Relaxed structures: F-43m AlSb(110) on Pnma SrY2O4(001)

4 cells of AlSb(110) on 3 of SrY2O4(001), with [1-11] along [010]; the film is strained by −0.4% and −4.4% in the plane and +1.5% along its normal. The learned potential PET-MAD placed the film on the substrate, for up to three pairs of terminations. DFT then relaxed up to 6 Å on each side of the interface, with the rest of the substrate held and the rest of the film rigid, and the same atoms of each slab alone.

The interface (44 Al, 96 O, 44 Sb, 24 Sr and 48 Y atoms), relaxed in r2SCAN+rVV10:
256
Lattice="-10.2114 0 0 -3.4038 -10.0304 0 0 0 60.48" pbc="T T F"
O -9.359 -0.317 6.768
O -5.955 -0.317 6.768
O -2.551 -0.317 6.768
O -11.062 -7.224 7.354
O -7.659 -7.224 7.354
O -4.255 -7.224 7.354
Sr -9.362 -2.511 7.522
Sr -5.958 -2.511 7.522
Sr -2.554 -2.511 7.522
Y -11.062 -9.407 7.696
Y -7.658 -9.407 7.696
Y -4.254 -9.407 7.696
Y -9.36 -6.036 7.907
Y -5.956 -6.036 7.907
Y -2.553 -6.036 7.907
O -11.067 -4.363 8.003
O -7.663 -4.363 8.003
O -4.259 -4.363 8.003
O -7.659 -1.494 9.025
O -4.256 -1.494 9.025
O -0.852 -1.494 9.025
O -12.765 -8.844 9.389
O -9.361 -8.844 9.389
O -5.958 -8.844 9.389
O -9.361 -5.775 10.052
O -5.958 -5.775 10.052
O -2.554 -5.775 10.052
Y -11.063 -4.23 10.45
Y -7.66 -4.23 10.45
Y -4.256 -4.23 10.45
Y -9.36 -0.794 10.46
Y -5.956 -0.794 10.46
Y -2.552 -0.794 10.46
Sr -11.063 -7.63 10.842
Sr -7.659 -7.63 10.842
Sr -4.255 -7.63 10.842
O -9.362 -2.952 11.252
O -5.958 -2.952 11.252
O -2.554 -2.952 11.252
O -7.659 -0.149 11.694
O -4.255 -0.149 11.694
O -0.851 -0.149 11.694
O -11.062 -5.164 12.492
O -7.659 -5.164 12.492
O -4.255 -5.164 12.492
O -12.764 -7.908 12.977
O -9.36 -7.908 12.977
O -5.957 -7.908 12.977
Sr -11.062 -2.53 13.282
Sr -7.659 -2.53 13.282
Sr -4.255 -2.53 13.282
Y -11.062 -9.252 13.736
Y -7.659 -9.252 13.736
Y -4.255 -9.252 13.736
Y -9.361 -5.788 13.75
Y -5.957 -5.788 13.75
Y -2.553 -5.788 13.75
O -9.361 -0.751 14.143
O -5.957 -0.751 14.143
O -2.553 -0.751 14.143
O -9.36 -3.746 14.833
O -5.957 -3.746 14.833
O -2.553 -3.746 14.833
O -11.062 -6.284 15.298
O -7.659 -6.284 15.298
O -4.255 -6.284 15.298
O -11.062 -9.28 15.987
O -7.659 -9.28 15.987
O -4.255 -9.28 15.987
Y -11.062 -4.243 16.38
Y -7.659 -4.243 16.38
Y -4.255 -4.243 16.38
Y -9.361 -0.778 16.394
Y -5.957 -0.778 16.394
Y -2.553 -0.778 16.394
Sr -9.361 -7.5 16.848
Sr -5.957 -7.5 16.848
Sr -2.553 -7.5 16.848
O -7.659 -2.122 17.153
O -4.255 -2.122 17.153
O -0.851 -2.122 17.153
O -9.361 -4.866 17.638
O -5.957 -4.866 17.638
O -2.553 -4.866 17.638
O -12.764 -9.882 18.436
O -9.36 -9.882 18.436
O -5.957 -9.882 18.436
O -11.062 -7.137 18.922
O -7.659 -7.137 18.922
O -4.255 -7.137 18.922
Sr -9.361 -2.485 19.226
Sr -5.957 -2.485 19.226
Sr -2.553 -2.485 19.226
Y -11.062 -9.258 19.695
Y -7.659 -9.258 19.695
Y -4.255 -9.258 19.695
Y -9.361 -5.794 19.68
Y -5.957 -5.794 19.68
Y -2.553 -5.794 19.68
O -11.062 -4.264 20.087
O -7.659 -4.264 20.087
O -4.255 -4.264 20.087
O -7.659 -1.269 20.777
O -4.255 -1.269 20.777
O -0.851 -1.269 20.777
O -12.764 -8.762 21.242
O -9.361 -8.762 21.242
O -5.957 -8.762 21.242
O -9.361 -5.766 21.932
O -5.957 -5.766 21.932
O -2.553 -5.766 21.932
Y -11.062 -4.237 22.338
Y -7.659 -4.237 22.338
Y -4.255 -4.237 22.338
Y -9.361 -0.772 22.324
Y -5.957 -0.772 22.324
Y -2.553 -0.772 22.324
Sr -11.062 -7.545 22.792
Sr -7.659 -7.545 22.792
Sr -4.255 -7.545 22.792
O -9.361 -2.893 23.097
O -5.957 -2.893 23.097
O -2.553 -2.893 23.097
O -7.659 -0.149 23.582
O -4.255 -0.149 23.582
O -0.851 -0.149 23.582
O -11.057 -5.198 24.361
O -7.675 -5.188 24.363
O -4.239 -5.18 24.36
O -9.359 -7.944 24.846
O -12.769 -7.929 24.883
O -5.952 -7.928 24.872
Sr -11.042 -2.562 25.252
Sr -4.244 -2.562 25.25
Sr -7.68 -2.538 25.302
Y -11.071 -9.272 25.607
Y -7.659 -9.263 25.577
Y -4.243 -9.287 25.598
Y -9.362 -5.835 25.62
Y -5.958 -5.78 25.567
Y -2.54 -5.795 25.589
O -5.933 -0.758 25.939
O -2.543 -0.775 25.999
O -9.384 -0.732 26.058
O -9.407 -3.91 26.74
O -5.936 -3.896 26.733
O -2.5 -3.9 26.758
O -11.051 -6.346 27.164
O -7.65 -6.287 27.171
O -4.291 -6.268 27.182
O -11.012 -9.262 27.877
O -7.642 -9.242 27.871
O -4.298 -9.235 27.883
O -7.686 -2.11 28.089
Y -5.949 -0.889 28.111
Y -2.537 -0.827 28.172
Y -11.043 -4.281 28.268
Y -7.665 -4.244 28.251
Y -4.239 -4.249 28.3
O -4.207 -2.127 28.287
Y -9.352 -0.8 28.347
Sr -5.989 -7.504 28.451
Sr -2.582 -7.484 28.49
O -0.861 -2.12 28.482
Sr -9.387 -7.617 28.693
O -9.267 -5.354 29.502
O -2.545 -5.157 29.575
O -5.958 -4.304 29.761
Al -9.558 -5.124 31.236
Al -6.257 -3.328 31.209
Sb -5.374 -0.694 31.234
Al -12.708 -8.896 31.257
Sb -8.825 -2.628 31.314
Sb -5.125 -8.174 31.43
Sb -12.095 -5.945 31.413
Al -2.919 -0.36 31.975
Sb -8.736 -6.838 33.319
Al -9.453 -9.429 33.495
Al -2.763 -4.468 33.523
Sb -5.365 -4.403 33.493
Al -6.108 -6.941 33.561
Sb -1.82 -1.992 33.666
Al -9.394 -1.861 33.724
Sb -12.048 -9.377 33.757
Al -9.457 -5.746 35.69
Sb -5.325 -8.168 35.782
Sb -12.083 -5.625 35.757
Sb -8.663 -3.224 35.843
Al -6.055 -3.157 35.753
Al -2.685 -0.672 35.812
Sb -5.284 -0.614 35.753
Al -12.924 -8.107 35.857
Sb -12.092 -9.419 37.991
Al -9.479 -9.433 37.991
Sb -8.688 -6.912 37.991
Al -6.075 -6.925 37.991
Sb -5.284 -4.404 37.991
Al -2.672 -4.418 37.991
Al -9.479 -1.91 37.991
Sb -1.88 -1.897 37.991
Al -12.883 -8.179 40.204
Sb -5.284 -8.166 40.204
Sb -12.092 -5.658 40.204
Al -9.479 -5.671 40.204
Sb -8.688 -3.15 40.204
Al -6.075 -3.164 40.204
Al -2.671 -0.656 40.204
Sb -5.284 -0.643 40.204
Sb -12.092 -9.419 42.417
Al -9.479 -9.433 42.417
Sb -8.688 -6.912 42.417
Al -6.075 -6.925 42.417
Sb -5.284 -4.404 42.417
Al -2.672 -4.418 42.417
Al -9.479 -1.91 42.417
Sb -1.88 -1.897 42.417
Al -12.883 -8.179 44.63
Sb -5.284 -8.166 44.63
Sb -12.092 -5.658 44.63
Al -9.479 -5.671 44.63
Sb -8.688 -3.15 44.63
Al -6.075 -3.164 44.63
Al -2.671 -0.656 44.63
Sb -5.284 -0.643 44.63
Sb -12.092 -9.419 46.844
Al -9.479 -9.433 46.844
Sb -8.688 -6.912 46.844
Al -6.075 -6.925 46.844
Sb -5.284 -4.404 46.844
Al -2.672 -4.418 46.844
Al -9.479 -1.91 46.844
Sb -1.88 -1.897 46.844
Al -12.891 -8.159 49.023
Al -9.487 -5.651 49.023
Al -6.084 -3.143 49.023
Al -2.68 -0.636 49.023
Sb -5.296 -8.14 49.081
Sb -12.104 -5.632 49.081
Sb -8.7 -3.124 49.081
Sb -5.296 -0.617 49.081
Sb -12.079 -9.424 51.208
Sb -8.675 -6.916 51.208
Sb -5.272 -4.409 51.208
Sb -1.868 -1.901 51.208
Al -9.454 -9.453 51.373
Al -6.05 -6.945 51.373
Al -2.647 -4.438 51.373
Al -9.454 -1.93 51.373
Al -2.997 -7.774 52.901
Al -9.804 -5.267 52.901
Al -6.401 -2.759 52.901
Al -2.997 -0.252 52.901
Sb -5.442 -8.001 53.755
Sb -2.038 -5.494 53.755
Sb -8.845 -2.986 53.755
Sb -5.442 -0.478 53.755

The strained slab of F-43m AlSb(110) alone (44 Al and 44 Sb atoms), relaxed in r2SCAN+rVV10:
88
Lattice="-10.2114 0 0 -3.4038 -10.0304 0 0 0 35.84" pbc="T T F"
Sb -5.434 -8.027 6.583
Sb -2.031 -5.519 6.582
Sb -8.838 -3.01 6.582
Sb -5.433 -0.503 6.582
Al -2.989 -7.8 7.435
Al -9.797 -5.291 7.438
Al -6.393 -2.784 7.436
Al -2.989 -0.277 7.436
Al -9.447 -9.478 8.965
Al -6.043 -6.971 8.965
Al -2.639 -4.463 8.965
Al -9.447 -1.955 8.964
Sb -12.072 -9.449 9.129
Sb -8.668 -6.942 9.13
Sb -5.264 -4.434 9.129
Sb -1.86 -1.926 9.129
Al -12.884 -8.184 11.314
Sb -5.288 -8.165 11.257
Sb -12.096 -5.657 11.257
Al -9.48 -5.676 11.314
Al -6.076 -3.168 11.314
Sb -8.692 -3.149 11.257
Al -2.672 -0.661 11.314
Sb -5.289 -0.642 11.257
Al -9.472 -9.458 13.494
Sb -12.084 -9.444 13.494
Al -6.068 -6.95 13.494
Sb -8.68 -6.937 13.494
Sb -5.277 -4.429 13.494
Al -2.664 -4.442 13.494
Al -9.472 -1.935 13.494
Sb -1.873 -1.921 13.494
Al -12.875 -8.204 15.707
Sb -5.277 -8.191 15.707
Sb -12.084 -5.683 15.707
Al -9.472 -5.696 15.707
Sb -8.68 -3.175 15.707
Al -6.068 -3.189 15.707
Sb -5.277 -0.668 15.707
Al -2.664 -0.681 15.707
Al -9.472 -9.458 17.92
Sb -12.084 -9.444 17.92
Al -6.068 -6.95 17.92
Sb -8.68 -6.937 17.92
Sb -5.277 -4.429 17.92
Al -2.664 -4.442 17.92
Al -9.472 -1.935 17.92
Sb -1.873 -1.921 17.92
Al -12.875 -8.204 20.134
Sb -5.277 -8.191 20.133
Sb -12.084 -5.683 20.133
Al -9.472 -5.696 20.134
Sb -8.68 -3.175 20.133
Al -6.068 -3.189 20.134
Sb -5.277 -0.668 20.133
Al -2.664 -0.681 20.134
Al -9.472 -9.458 22.347
Sb -12.084 -9.444 22.347
Al -6.068 -6.95 22.347
Sb -8.68 -6.937 22.347
Sb -5.277 -4.429 22.347
Al -2.664 -4.442 22.347
Al -9.472 -1.935 22.347
Sb -1.873 -1.921 22.347
Al -12.884 -8.183 24.526
Al -9.48 -5.676 24.526
Al -6.076 -3.168 24.526
Al -2.672 -0.661 24.526
Sb -5.289 -8.165 24.584
Sb -12.096 -5.657 24.584
Sb -8.693 -3.149 24.584
Sb -5.289 -0.642 24.584
Sb -12.072 -9.449 26.711
Sb -8.668 -6.941 26.711
Sb -5.264 -4.434 26.711
Sb -1.86 -1.926 26.711
Al -9.447 -9.478 26.876
Al -6.043 -6.97 26.876
Al -2.639 -4.463 26.876
Al -9.447 -1.955 26.876
Al -2.989 -7.799 28.404
Al -9.797 -5.292 28.404
Al -6.393 -2.784 28.404
Al -2.989 -0.277 28.404
Sb -5.434 -8.026 29.258
Sb -2.03 -5.519 29.258
Sb -8.838 -3.011 29.258
Sb -5.434 -0.503 29.258
